Relaxed surfaces of ScIrAl (Pnma)

Miller indices refer to the conventional cell with roughly a = 6.5 Å, b = 4.0 Å, c = 7.5 Å. A slab's termination, or an adsorbate's site, needn't be the most stable one. Unless it was free, the lattice is the bulk crystal's, which may come from another functional.

A (101) slab (8 Al, 8 Ir and 8 Sc atoms), relaxed in RPBE:
24
Lattice="4.2135 0 0 0 10.1052 0 0 0 23.5012" pbc="T T F"
Ir 1.053 7.751 7.534
Sc 3.16 9.783 7.65
Sc 1.053 5.109 7.938
Al 3.16 2.665 8.254
Ir 1.053 1.23 8.623
Al 3.16 7.093 8.754
Ir 3.16 4.722 9.723
Al 1.053 8.998 9.681
Al 1.053 3.207 10.264
Sc 3.16 0.923 10.714
Ir 3.16 8.273 11.04
Sc 1.053 6.234 11.053
Sc 3.16 3.871 12.448
Ir 1.053 1.832 12.461
Sc 1.053 9.182 12.787
Al 3.16 6.898 13.237
Al 3.16 1.107 13.82
Ir 1.053 5.384 13.778
Al 1.053 3.012 14.747
Ir 3.16 8.876 14.878
Al 1.053 7.44 15.247
Sc 3.16 4.996 15.563
Sc 1.053 0.323 15.852
Ir 3.16 2.354 15.967

A (101) slab with H added as an adsorbate (16 Al, 1 H, 16 Ir and 16 Sc atoms), relaxed in RPBE with the first 24 atoms held:
49
Lattice="8.4271 0 0 0 10.1052 0 0 0 23.5012" pbc="T T F"
Ir 1.053 7.751 6.284
Ir 5.267 7.751 6.284
Sc 3.16 9.783 6.4
Sc 7.374 9.783 6.4
Sc 1.053 5.109 6.688
Sc 5.267 5.109 6.688
Al 3.16 2.665 7.004
Al 7.374 2.665 7.004
Ir 1.053 1.23 7.373
Ir 5.267 1.23 7.373
Al 3.16 7.093 7.504
Al 7.374 7.093 7.504
Al 1.053 8.998 8.431
Al 5.267 8.998 8.431
Ir 3.16 4.722 8.473
Ir 7.374 4.722 8.473
Al 1.053 3.207 9.014
Al 5.267 3.207 9.014
Sc 3.16 0.923 9.464
Sc 7.374 0.923 9.464
Sc 1.053 6.234 9.803
Sc 5.267 6.234 9.803
Ir 3.16 8.273 9.79
Ir 7.374 8.273 9.79
Ir 1.026 1.829 11.196
Ir 5.3 1.816 11.196
Sc 3.165 3.868 11.234
Sc 7.359 3.893 11.209
Sc 1.038 9.175 11.542
Sc 5.28 9.172 11.531
Al 3.159 6.89 11.982
Al 7.378 6.921 11.997
Al 3.154 1.108 12.511
Ir 1.052 5.404 12.539
Ir 5.277 5.431 12.532
Al 7.377 1.094 12.58
Al 1.027 3.02 13.467
Al 5.248 3.049 13.474
Ir 3.152 8.893 13.578
Ir 7.378 8.885 13.668
Al 1.053 7.457 14.015
Al 5.262 7.473 14.014
Sc 3.149 4.977 14.323
Sc 7.361 5.023 14.317
Sc 5.222 0.358 14.581
Sc 1.098 0.339 14.656
Ir 3.107 2.313 14.695
Ir 7.341 2.375 14.693
H 2.475 1.622 16.097

A (101) slab with H added as an adsorbate (16 Al, 1 H, 16 Ir and 16 Sc atoms), relaxed in RPBE with the first 24 atoms held:
49
Lattice="8.4271 0 0 0 10.1052 0 0 0 23.5012" pbc="T T F"
Ir 1.053 7.751 6.284
Ir 5.267 7.751 6.284
Sc 3.16 9.783 6.4
Sc 7.374 9.783 6.4
Sc 1.053 5.109 6.688
Sc 5.267 5.109 6.688
Al 3.16 2.665 7.004
Al 7.374 2.665 7.004
Ir 1.053 1.23 7.373
Ir 5.267 1.23 7.373
Al 3.16 7.093 7.504
Al 7.374 7.093 7.504
Al 1.053 8.998 8.431
Al 5.267 8.998 8.431
Ir 3.16 4.722 8.473
Ir 7.374 4.722 8.473
Al 1.053 3.207 9.014
Al 5.267 3.207 9.014
Sc 3.16 0.923 9.464
Sc 7.374 0.923 9.464
Sc 1.053 6.234 9.803
Sc 5.267 6.234 9.803
Ir 3.16 8.273 9.79
Ir 7.374 8.273 9.79
Ir 1.016 1.819 11.194
Ir 5.305 1.819 11.194
Sc 3.16 3.864 11.248
Sc 7.374 3.894 11.208
Sc 1.036 9.169 11.537
Sc 5.284 9.169 11.537
Al 3.16 6.888 11.977
Al 7.374 6.926 12.002
Al 3.16 1.1 12.493
Ir 1.045 5.422 12.537
Ir 5.275 5.422 12.537
Al 7.374 1.087 12.582
Al 1.048 3.036 13.47
Al 5.272 3.036 13.47
Ir 3.16 8.89 13.573
Ir 7.374 8.888 13.682
Al 1.051 7.468 14.02
Al 5.269 7.468 14.02
Sc 3.16 4.989 14.317
Sc 7.374 5.017 14.32
Sc 1.111 0.349 14.62
Sc 5.209 0.349 14.62
Ir 3.16 2.31 14.671
Ir 7.374 2.368 14.69
H 3.16 1.504 16.134

A (101) slab with CO added as an adsorbate (16 Al, 1 C, 16 Ir, 1 O and 16 Sc atoms), relaxed in RPBE with the first 24 atoms held:
50
Lattice="8.4271 0 0 0 10.1052 0 0 0 23.5012" pbc="T T F"
Ir 1.053 7.751 6.284
Ir 5.267 7.751 6.284
Sc 3.16 9.783 6.4
Sc 7.374 9.783 6.4
Sc 1.053 5.109 6.688
Sc 5.267 5.109 6.688
Al 3.16 2.665 7.004
Al 7.374 2.665 7.004
Ir 1.053 1.23 7.373
Ir 5.267 1.23 7.373
Al 3.16 7.093 7.504
Al 7.374 7.093 7.504
Al 1.053 8.998 8.431
Al 5.267 8.998 8.431
Ir 3.16 4.722 8.473
Ir 7.374 4.722 8.473
Al 1.053 3.207 9.014
Al 5.267 3.207 9.014
Sc 3.16 0.923 9.464
Sc 7.374 0.923 9.464
Sc 1.053 6.234 9.803
Sc 5.267 6.234 9.803
Ir 3.16 8.273 9.79
Ir 7.374 8.273 9.79
Ir 1.027 1.827 11.196
Ir 5.292 1.828 11.198
Sc 3.161 3.877 11.233
Sc 7.373 3.886 11.204
Sc 1.048 9.174 11.528
Sc 5.272 9.174 11.529
Al 3.16 6.905 11.998
Al 7.374 6.902 11.987
Al 3.159 1.105 12.521
Ir 1.054 5.391 12.538
Ir 5.266 5.392 12.541
Al 7.374 1.101 12.563
Al 1.062 3.02 13.484
Al 5.262 3.021 13.486
Ir 3.16 8.913 13.619
Ir 7.374 8.883 13.628
Al 1.065 7.455 13.991
Al 5.256 7.456 13.993
Sc 3.159 5.022 14.345
Sc 7.376 5.017 14.302
Sc 1.072 0.333 14.607
Sc 5.251 0.336 14.606
Ir 7.376 2.353 14.696
Ir 3.162 2.355 14.829
C 3.182 2.577 16.697
O 3.193 2.732 17.862
